Relaxed surfaces of Ta7O8S2Ba2 (I4/mmm)

Miller indices refer to the conventional cell with roughly a = 4.2 Å, c = 32.2 Å. A slab's termination, or an adsorbate's site, needn't be the most stable one. Unless it was free, the lattice is the bulk crystal's, which may come from another functional.

A (001) slab (2 Ba, 8 O, 2 S and 7 Ta atoms), relaxed in r2SCAN:
19
Lattice="4.2325 0 0 0 4.2325 0 0 0 29.1611" pbc="T T F"
S 0 0 7.891
Ba 2.116 2.116 8.357
O 2.116 0 10.384
O 0 2.116 10.384
Ta 0 0 10.496
Ta 2.116 0 12.457
Ta 0 2.116 12.457
O 2.116 2.116 12.546
Ta 0 0 14.581
O 2.116 0 14.581
O 0 2.116 14.581
O 2.116 2.116 16.615
Ta 2.116 0 16.704
Ta 0 2.116 16.704
Ta 0 0 18.665
O 2.116 0 18.777
O 0 2.116 18.777
Ba 2.116 2.116 20.804
S 0 0 21.27

A (100) slab (10 Ba, 40 O, 10 S and 35 Ta atoms), relaxed in r2SCAN:
95
Lattice="4.2325 0 0 0 32.3361 0 0 0 24.265" pbc="T T F"
S 0 6.438 7.51
S 0 25.898 7.51
O 2.116 0 7.616
Ba 0 10.327 7.78
Ba 0 22.01 7.78
O 2.116 4.084 7.882
O 2.116 12.045 7.938
O 0 14.076 7.929
O 2.116 16.168 7.93
O 0 18.26 7.929
O 2.116 20.291 7.938
O 2.116 28.252 7.882
Ta 0 0 7.978
Ta 0 4.057 8.005
Ta 0 28.279 8.005
Ta 2.116 2.062 8.052
Ta 2.116 14.091 8.072
Ta 2.116 18.245 8.072
Ta 2.116 30.274 8.052
Ba 2.116 6.355 9.796
S 2.116 9.502 9.811
S 2.116 22.835 9.811
Ba 2.116 25.981 9.796
O 0 0 10.026
Ta 0 2.106 10.019
O 0 4.208 9.993
O 0 11.961 10.037
Ta 2.116 12.112 10.018
Ta 0 14.056 9.991
Ta 2.116 16.168 9.985
Ta 0 18.28 9.991
Ta 2.116 20.224 10.018
O 0 20.375 10.037
O 0 28.128 9.993
Ta 0 30.231 10.019
O 2.116 2.011 10.056
O 0 16.168 10.108
O 2.116 30.325 10.056
Ta 0 0 12.132
O 2.116 0 12.132
Ta 2.116 2.149 12.132
Ta 0 4.108 12.132
O 2.116 4.206 12.132
S 0 6.695 12.132
Ba 0 9.892 12.132
O 2.116 11.932 12.132
Ta 2.116 14.033 12.132
O 0 14.12 12.132
O 2.116 16.168 12.132
O 0 18.216 12.132
Ta 2.116 18.303 12.132
O 2.116 20.404 12.132
Ba 0 22.444 12.132
S 0 25.641 12.132
O 2.116 28.131 12.132
Ta 0 28.228 12.132
Ta 2.116 30.187 12.132
O 0 0 14.239
O 2.116 2.011 14.209
Ta 0 2.106 14.246
O 0 11.961 14.228
Ta 2.116 12.112 14.247
O 0 16.168 14.157
Ta 2.116 20.224 14.247
O 0 20.375 14.228
Ta 0 30.231 14.246
O 2.116 30.325 14.209
O 0 4.208 14.271
Ta 0 14.056 14.274
Ta 2.116 16.168 14.28
Ta 0 18.28 14.274
O 0 28.128 14.271
Ba 2.116 6.355 14.469
S 2.116 9.502 14.454
S 2.116 22.835 14.454
Ba 2.116 25.981 14.469
Ta 2.116 2.062 16.213
Ta 2.116 14.091 16.193
Ta 2.116 18.245 16.193
Ta 2.116 30.274 16.213
Ta 0 0 16.287
Ta 0 4.057 16.26
O 2.116 12.045 16.327
O 0 14.076 16.336
O 2.116 16.168 16.335
O 0 18.26 16.336
O 2.116 20.291 16.327
Ta 0 28.279 16.26
O 2.116 4.084 16.383
O 2.116 28.252 16.383
Ba 0 10.327 16.485
Ba 0 22.01 16.485
O 2.116 0 16.649
S 0 6.438 16.755
S 0 25.898 16.755

A (101) slab (6 Ba, 24 O, 6 S and 21 Ta atoms), relaxed in r2SCAN with the first 21 atoms held:
57
Lattice="4.2325 0 0 -2.1162 16.3059 0 0 0 27.9706" pbc="T T F"
Ba 2.116 5.379 11.677
S 2.116 8.583 12.097
O 0 11.051 12.42
Ta 2.116 11.164 12.434
Ta 0 13.104 12.688
O 0 15.207 12.964
Ta 2.116 15.207 12.964
Ta 2.116 1.005 13.239
Ta 0 2.945 13.493
O 2.116 3.057 13.508
S 0 5.525 13.831
Ba 0 8.73 14.25
O 2.116 10.777 14.518
Ta 2.116 12.829 14.787
O 0 12.919 14.799
O 2.116 14.933 15.062
O 2.116 0.64 15.326
Ta 0 0.73 15.337
O 0 2.783 15.606
Ba 2.116 4.83 15.874
S 2.116 8.034 16.293
S 2.116 9.584 7.489
O 0 11.807 8.154
Ta 2.116 11.746 8.358
O 0 15.834 8.428
Ta 0 13.75 8.656
Ta 2.116 15.762 8.825
Ta 2.116 1.479 9.179
O 2.116 3.5 9.214
Ta 0 3.446 9.4
S 0 5.851 9.391
Ba 0 8.912 9.619
O 2.116 11.346 10.291
Ta 2.116 13.426 10.583
O 0 13.522 10.644
O 2.116 15.499 10.875
Ta 0 1.264 11.115
O 2.116 1.16 11.158
O 0 3.342 11.394
O 0 10.481 16.568
Ta 2.116 10.623 16.617
Ta 0 12.537 16.919
O 0 14.649 17.068
Ta 2.116 14.625 17.201
Ta 2.116 0.417 17.463
Ta 0 2.351 17.691
O 2.116 2.501 17.694
S 0 4.978 18.383
Ba 0 8.458 18.501
O 2.116 10.242 18.645
Ta 2.116 12.288 18.812
O 0 12.269 18.958
O 2.116 14.344 19.231
Ta 0 0.1 19.348
O 2.116 0.133 19.508
O 0 2.105 19.757
Ba 2.116 3.58 20.186

A (102) slab (10 Ba, 40 O, 10 S and 35 Ta atoms), relaxed in r2SCAN with the first 47 atoms held:
95
Lattice="4.2325 0 0 0 33.4257 0 0 0 29.3124" pbc="T T F"
O 2.116 10.514 12.517
O 2.116 27.227 12.517
Ta 0 27.337 12.546
O 0 2.447 12.593
Ta 2.116 19.05 12.564
O 0 19.16 12.593
Ta 2.116 12.517 13.042
Ta 2.116 29.23 13.042
Ba 2.116 4.444 13.116
O 0 12.605 13.065
S 2.116 21.568 13.223
O 2.116 14.569 13.579
Ta 0 31.282 13.579
O 2.116 31.282 13.579
S 2.116 7.57 13.934
Ba 2.116 24.694 14.042
O 0 16.534 14.093
Ta 2.116 16.621 14.116
Ta 2.116 33.334 14.116
Ta 0 1.801 14.612
O 2.116 1.911 14.64
O 0 9.978 14.565
Ta 2.116 10.088 14.593
O 2.116 18.624 14.64
O 0 26.691 14.565
Ta 0 11.981 15.089
Ta 0 28.694 15.089
O 2.116 28.782 15.112
Ba 0 20.621 15.163
S 0 4.319 15.271
O 0 14.033 15.626
Ta 2.116 14.033 15.626
O 0 30.746 15.626
S 0 23.747 15.982
Ba 0 7.445 16.089
O 2.116 32.71 16.14
Ta 0 16.085 16.163
Ta 0 32.798 16.163
O 2.116 9.442 16.612
O 2.116 26.155 16.612
Ta 0 26.265 16.641
O 0 1.375 16.688
Ta 2.116 17.978 16.659
O 0 18.088 16.688
Ta 2.116 11.445 17.136
Ta 2.116 28.158 17.136
O 0 11.533 17.159
Ba 0 10.325 7.892
O 2.116 11.741 8.463
O 0 13.664 8.97
Ta 2.116 13.681 9.125
O 2.116 15.695 9.515
S 2.116 8.774 9.557
Ba 2.116 26.488 9.892
O 0 17.701 10.04
Ta 2.116 17.677 10.185
O 0 11.093 10.472
Ta 2.116 11.257 10.485
O 0 27.875 10.539
O 2.116 19.679 10.598
Ta 0 13.127 10.965
Ba 0 21.452 10.989
O 2.116 29.785 11.045
Ta 0 29.808 11.21
Ta 2.116 15.148 11.497
S 0 24.862 11.478
O 0 15.11 11.627
O 0 31.832 11.611
Ba 0 8.752 11.91
Ta 0 17.18 12.028
O 2.116 0.415 12.12
Ta 0 0.439 12.255
S 2.116 20.379 17.425
Ta 0 30.235 17.598
O 2.116 13.465 17.66
Ba 2.116 3.657 17.753
O 2.116 30.087 17.974
O 0 15.411 18.143
Ta 2.116 32.196 18.054
Ta 2.116 15.486 18.219
S 2.116 6.672 18.262
Ta 0 0.716 18.581
Ta 2.116 9.067 18.581
O 2.116 0.665 18.748
O 0 8.977 18.719
O 2.116 17.497 18.777
Ta 0 10.973 19.068
Ba 0 19.597 19.538
S 0 2.76 19.729
Ta 2.116 12.944 19.655
O 0 12.826 20.041
Ta 0 14.919 20.085
Ta 2.116 16.852 20.653
O 0 16.799 20.819
S 2.116 18.954 21.696

A (114) slab (8 Ba, 32 O, 8 S and 28 Ta atoms), relaxed in r2SCAN with the first 32 atoms held:
76
Lattice="5.9856 0 0 2.9928 17.2404 0 0 0 27.0266" pbc="T T F"
Ta 1.496 1.47 11.443
Ta 4.489 1.47 11.443
Ba 2.993 5.867 11.475
S 5.986 6.265 11.623
O 4.489 11.751 12.058
O 7.482 11.751 12.058
Ta 5.986 16.201 12.11
O 1.496 3.411 12.162
O 4.489 3.411 12.162
S 2.993 8.897 12.597
Ba 5.986 9.295 12.745
O 5.986 0.865 12.815
Ta 4.489 13.692 12.777
Ta 7.482 13.692 12.777
Ta 2.993 2.785 13.526
Ta 2.993 11.338 13.501
O 4.489 15.682 13.513
O 7.482 15.682 13.513
Ta 1.496 0.431 14.25
Ta 4.489 0.431 14.25
O 5.986 13.258 14.212
Ba 5.986 4.828 14.282
S 2.993 5.226 14.429
O 4.489 10.712 14.865
O 7.482 10.712 14.865
Ta 2.993 15.162 14.917
O 1.496 2.372 14.968
O 4.489 2.372 14.968
S 5.986 7.858 15.404
Ba 2.993 8.256 15.551
Ta 4.489 12.653 15.583
Ta 7.482 12.653 15.583
S 2.992 7.024 7.537
O 5.986 1.246 7.933
Ta 2.993 4.724 8.138
Ba 5.985 7.091 8.589
Ta 1.476 2.51 8.722
Ta 4.51 2.51 8.722
O 5.986 15.251 8.769
O 4.508 12.837 9.421
O 7.464 12.837 9.421
O 1.592 4.505 9.494
O 4.392 4.505 9.495
Ta 2.993 17.232 9.473
Ba 2.993 10.728 9.633
S 5.985 9.925 9.659
O 2.993 1.927 10.023
Ta 4.575 14.696 9.973
Ta 7.397 14.696 9.973
Ta 5.985 3.801 10.717
Ta 5.986 12.36 10.693
O 4.468 16.705 10.789
O 7.503 16.705 10.789
O 2.993 14.275 11.437
O 5.986 17.088 15.589
O 4.51 14.659 16.238
O 7.461 14.659 16.237
Ta 5.986 1.764 16.333
Ta 5.985 10.322 16.309
O 2.993 12.196 17.003
Ta 4.404 16.668 17.053
Ta 7.568 16.668 17.053
Ba 2.993 3.395 17.394
S 5.985 4.198 17.368
O 4.392 9.618 17.532
O 7.577 9.618 17.533
O 1.478 1.286 17.606
O 4.508 1.286 17.606
Ta 5.986 14.131 17.553
Ta 4.51 11.613 18.305
Ta 7.462 11.614 18.305
O 2.993 16.113 18.257
Ba 5.985 7.033 18.437
Ta 2.993 9.399 18.889
O 5.986 12.877 19.094
S 2.992 7.099 19.49

A (103) slab (6 Ba, 24 O, 6 S and 21 Ta atoms), relaxed in r2SCAN with the first 30 atoms held:
57
Lattice="4.2325 0 0 -2.1162 17.3698 0 0 0 30.3774" pbc="T T F"
O 2.116 11.955 12.312
O 0 7.281 12.749
S 0 1.577 12.783
Ta 2.116 7.386 12.791
O 0 13.846 13.054
Ta 2.116 13.93 13.087
Ta 0 9.207 13.506
O 2.116 15.857 13.844
Ba 0 4.585 13.965
O 0 11.182 14.281
Ta 2.116 11.182 14.281
Ba 2.116 0.409 14.598
O 2.116 6.507 14.719
Ta 0 13.157 15.057
Ta 2.116 8.434 15.476
O 0 8.518 15.509
S 2.116 3.417 15.779
Ta 2.116 14.978 15.772
O 0 15.083 15.813
O 2.116 10.408 16.251
S 0 0.03 16.723
O 0 5.734 16.689
Ta 2.116 5.839 16.73
O 0 12.299 16.993
Ta 2.116 12.383 17.027
Ta 0 7.66 17.446
O 2.116 14.31 17.783
Ba 0 3.038 17.904
O 0 9.635 18.221
Ta 2.116 9.635 18.221
S 2.116 7.016 7.676
O 0 9.07 8.787
Ta 2.116 8.988 8.95
Ba 0 6.133 9.746
Ta 0 10.846 9.749
O 0 12.927 10.08
Ta 2.116 12.745 10.419
O 2.116 8.106 10.733
Ta 0 14.686 11.242
Ta 2.116 10.032 11.529
O 0 10.107 11.614
S 2.116 5.083 11.753
O 0 16.635 11.869
Ta 2.116 16.561 11.999
O 2.116 4.987 18.605
Ba 0 15.996 18.593
Ta 0 11.548 19.025
Ta 2.116 6.925 19.231
O 0 6.912 19.369
Ta 2.116 13.341 19.72
O 0 13.508 19.753
O 2.116 8.829 20.124
Ta 2.116 10.769 20.78
O 0 10.776 20.941
S 2.116 15.696 20.932
O 2.116 12.62 21.671
Ba 0 13.958 22.405

A (112) slab (8 Ba, 32 O, 8 S and 28 Ta atoms), relaxed in r2SCAN with the first 29 atoms held:
76
Lattice="5.9856 0 0 0 16.4427 0 0 0 27.2324" pbc="T T F"
O 1.496 15.081 11.606
O 4.489 15.081 11.606
S 2.993 8.24 11.861
Ba 0 8.657 11.938
Ta 1.496 0.724 11.992
Ta 4.489 0.724 11.992
Ta 2.993 10.799 12.335
O 1.496 2.76 12.369
O 4.489 2.76 12.369
O 0 12.812 12.708
Ta 2.993 14.808 13.077
O 0 0.362 13.447
Ta 2.993 2.376 13.819
O 1.496 10.415 13.786
O 4.489 10.415 13.786
Ba 0 4.517 14.216
Ta 1.496 12.45 14.162
Ta 4.489 12.45 14.162
S 2.993 4.935 14.293
O 1.496 14.536 14.549
O 4.489 14.536 14.549
S 0 7.695 14.804
Ta 1.496 0.179 14.935
Ta 4.489 0.179 14.935
Ba 2.993 8.112 14.881
O 1.496 2.215 15.311
O 4.489 2.215 15.311
Ta 0 10.254 15.278
O 2.993 12.267 15.65
S 2.993 5.323 7.032
O 1.463 11.657 8.003
O 4.522 11.657 8.003
Ba 0 5.771 8.073
Ta 2.993 3.295 8.228
Ta 1.466 13.553 8.437
Ta 4.52 13.553 8.437
Ba 2.993 9.616 8.644
O 1.46 15.647 8.64
O 4.526 15.647 8.64
S 0 8.765 8.736
Ta 1.49 1.125 9.079
Ta 4.496 1.125 9.079
Ta 0 11.357 9.349
O 1.544 3.287 9.512
O 4.442 3.287 9.512
O 2.993 13.369 9.828
Ta 0 15.319 10.126
O 2.993 0.884 10.531
O 1.518 10.945 10.849
O 4.467 10.945 10.849
Ta 0 2.865 10.867
S 0 5.497 11.14
Ta 1.449 12.994 11.2
Ta 4.536 12.994 11.2
Ba 2.993 5.116 11.31
Ta 0 14.33 16.007
O 2.993 16.284 16.361
O 1.497 9.822 16.725
O 4.488 9.822 16.725
Ta 0 1.831 16.772
Ta 1.462 11.909 17.121
Ta 4.523 11.909 17.121
S 0 4.409 17.341
O 1.531 13.996 17.4
O 4.455 13.996 17.4
Ba 2.993 3.624 17.517
Ba 0 7.392 17.927
Ta 1.423 16.088 17.906
Ta 4.563 16.088 17.906
Ta 2.993 9.847 18.04
O 1.477 1.583 18.096
O 4.509 1.583 18.096
O 0 11.831 18.396
Ta 2.993 13.652 18.693
S 2.993 7.626 18.917
O 0 15.768 19.182

A (112) slab (8 Ba, 32 O, 8 S and 28 Ta atoms), relaxed in r2SCAN:
76
Lattice="5.9856 0 0 0 16.4427 0 0 0 27.5713" pbc="T T F"
S 5.943 11.933 6.662
O 5.944 1.287 7.693
Ba 2.951 11.011 7.888
Ta 1.509 2.438 8.535
Ta 4.394 2.437 8.535
O 1.359 4.307 8.78
O 4.545 4.307 8.78
Ta 5.944 12.432 8.884
O 2.952 14.487 9.113
Ta 5.945 0.248 9.421
O 2.952 2.132 9.914
O 1.515 12.09 10.024
O 4.389 12.09 10.024
Ta 5.944 4.049 10.242
Ba 2.952 6.065 10.241
Ta 1.5 14.204 10.399
Ta 4.403 14.204 10.398
S 5.944 6.578 10.598
S 2.952 9.394 10.586
O 1.429 16.214 10.934
O 4.475 16.213 10.934
Ba 5.944 9.596 11.137
Ta 1.393 1.855 11.3
Ta 4.511 1.855 11.3
Ta 2.952 11.929 11.523
O 1.466 3.885 11.736
O 4.438 3.885 11.736
O 5.945 13.913 11.915
Ta 2.952 15.898 12.345
O 5.945 1.488 12.779
O 1.455 11.474 12.917
O 4.449 11.474 12.917
Ta 2.952 3.483 13.158
Ta 1.437 13.538 13.32
Ta 4.466 13.538 13.32
S 2.952 6.059 13.498
Ba 5.945 5.623 13.561
O 1.455 15.626 13.786
O 4.448 15.626 13.786
Ba 2.952 9.185 14.01
S 5.945 8.749 14.073
Ta 1.474 1.27 14.251
Ta 4.43 1.27 14.251
Ta 5.945 11.325 14.414
O 1.456 3.335 14.655
O 4.447 3.335 14.654
O 2.952 13.32 14.792
Ta 5.945 15.353 15.226
O 2.952 0.896 15.657
O 1.445 10.924 15.836
O 4.458 10.924 15.836
Ta 5.944 2.88 16.049
Ta 1.518 12.954 16.271
Ta 4.386 12.953 16.271
Ba 2.952 5.212 16.434
O 1.482 15.038 16.637
O 4.422 15.038 16.637
S 5.944 5.415 16.985
S 2.952 8.231 16.973
Ta 1.41 0.605 17.173
Ta 4.493 0.605 17.172
Ba 5.945 8.744 17.331
Ta 2.952 10.76 17.329
O 1.396 2.719 17.547
O 4.508 2.719 17.547
O 5.945 12.676 17.657
Ta 2.952 14.561 18.151
O 5.944 0.321 18.459
Ta 2.951 2.377 18.687
O 1.552 10.502 18.791
O 4.352 10.502 18.791
Ta 1.402 12.371 19.036
Ta 4.502 12.371 19.036
Ba 5.944 3.797 19.683
O 2.952 13.521 19.879
S 2.951 2.875 20.909

A (116) slab (8 Ba, 32 O, 8 S and 28 Ta atoms), relaxed in r2SCAN with the first 30 atoms held:
76
Lattice="5.9856 0 0 0 18.4937 0 0 0 26.2658" pbc="T T F"
Ta 0 3.565 11.188
S 0 9.747 11.198
Ba 2.993 10.119 11.404
Ta 1.496 1.128 11.546
Ta 4.489 1.128 11.546
Ta 2.993 17.041 11.825
Ta 1.496 14.46 12.103
Ta 4.489 14.46 12.103
Ba 2.993 5.469 12.245
S 0 5.84 12.452
Ta 0 12.023 12.461
O 1.496 2.938 12.551
O 4.489 2.938 12.551
O 0 0.322 12.811
O 1.496 16.314 13.133
O 4.489 16.314 13.133
O 2.993 13.813 13.455
O 1.496 11.197 13.714
O 4.489 11.197 13.714
Ta 2.993 2.112 13.804
S 2.993 8.294 13.814
Ba 0 8.666 14.02
Ta 1.496 18.169 14.163
Ta 4.489 18.169 14.163
Ta 0 15.588 14.441
Ta 1.496 13.007 14.719
Ta 4.489 13.007 14.719
Ba 0 4.016 14.862
S 2.993 4.387 15.068
Ta 2.993 10.57 15.078
O 0 1.447 8.056
O 2.993 16.586 8.376
Ba 0 12.001 8.534
S 2.993 11.267 8.574
Ta 2.993 4.845 8.749
S 2.993 7.245 8.717
O 1.518 14.119 8.686
O 4.468 14.119 8.686
Ta 1.476 2.595 9.023
Ta 4.51 2.595 9.023
Ta 0 18.465 9.378
Ta 1.577 15.88 9.492
Ta 4.409 15.881 9.492
Ba 0 7.023 9.57
Ta 2.993 13.414 9.847
O 1.6 4.44 10.097
O 4.386 4.44 10.097
O 2.993 1.793 10.206
O 1.475 17.739 10.597
O 4.511 17.739 10.597
O 0 15.234 10.87
O 1.489 12.608 11.146
O 4.497 12.608 11.146
O 1.504 1.527 15.12
O 4.482 1.527 15.12
O 2.993 17.395 15.396
O 1.518 14.889 15.668
O 4.468 14.889 15.668
O 0 12.341 16.06
O 1.393 9.694 16.169
O 4.593 9.695 16.168
Ta 0 0.721 16.419
Ba 2.993 7.112 16.695
Ta 1.416 16.748 16.774
Ta 4.57 16.748 16.774
Ta 2.993 14.163 16.887
Ta 1.517 11.54 17.242
Ta 4.469 11.54 17.243
S 0 6.889 17.549
Ta 0 9.29 17.517
O 1.475 0.016 17.58
O 4.51 0.016 17.58
Ba 2.993 2.134 17.732
S 0 2.867 17.692
O 0 16.043 17.89
O 2.993 12.688 18.21

A (114) slab (8 Ba, 32 O, 8 S and 28 Ta atoms), relaxed in r2SCAN with the first 25 atoms held:
76
Lattice="5.9856 0 0 2.9928 17.2404 0 0 0 27.1303" pbc="T T F"
O 5.986 14.988 11.464
Ta 5.986 8.221 12.149
O 4.489 12.565 12.162
O 7.482 12.565 12.162
Ta 2.993 16.909 12.174
Ba 2.993 1.711 12.931
O 2.993 10.141 12.86
Ta 4.489 14.554 12.898
Ta 7.482 14.554 12.898
S 5.986 2.109 13.078
O 1.496 7.595 13.513
O 4.489 7.595 13.513
Ta 5.986 12.045 13.565
O 4.489 16.495 13.617
O 7.482 16.495 13.617
S 2.993 4.741 14.052
Ba 5.986 5.139 14.2
Ta 4.489 9.536 14.232
Ta 7.482 9.536 14.232
O 2.993 13.949 14.27
Ta 2.993 7.182 14.956
O 4.489 11.526 14.968
O 7.482 11.526 14.968
Ta 5.986 15.869 14.981
O 5.986 9.102 15.667
O 4.489 9.765 8.078
O 7.482 9.765 8.078
Ta 5.986 13.836 8.103
Ba 5.986 7.618 8.219
S 2.993 2.497 8.27
S 2.993 6.927 8.35
Ta 4.439 11.585 8.69
Ta 7.532 11.585 8.69
O 2.993 15.921 8.812
Ta 2.993 9.245 9.32
O 4.548 13.594 9.462
O 7.423 13.594 9.462
Ta 2.993 0.729 9.699
Ba 5.986 2.837 9.906
Ta 4.464 15.595 10.043
Ta 7.508 15.595 10.043
O 5.986 11.165 10.128
O 4.499 8.618 10.737
O 7.472 8.618 10.737
O 1.438 0.349 10.847
O 4.547 0.349 10.847
Ta 2.993 13.039 10.762
S 5.986 5.705 11.091
Ba 2.993 6.321 11.323
Ta 4.485 10.574 11.448
Ta 7.486 10.574 11.448
Ta 4.451 13.515 15.708
Ta 7.521 13.515 15.708
Ba 5.986 0.497 15.839
S 2.993 1.134 16.051
O 1.521 6.517 16.252
O 4.465 6.517 16.252
Ta 2.993 11.001 16.389
O 4.506 15.462 16.413
O 7.465 15.462 16.413
O 5.986 12.901 16.991
Ta 1.566 8.559 17.095
Ta 4.419 8.559 17.095
Ba 2.993 3.983 17.21
Ta 5.986 6.229 17.424
O 4.473 10.462 17.737
O 7.499 10.462 17.737
Ta 2.993 14.786 17.861
O 2.993 8.049 18.31
Ta 4.481 12.45 18.319
Ta 7.49 12.45 18.319
S 5.986 4.258 18.612
S 2.993 17.116 18.819
Ba 5.986 16.378 18.925
O 4.462 14.23 19.107
O 7.509 14.23 19.107
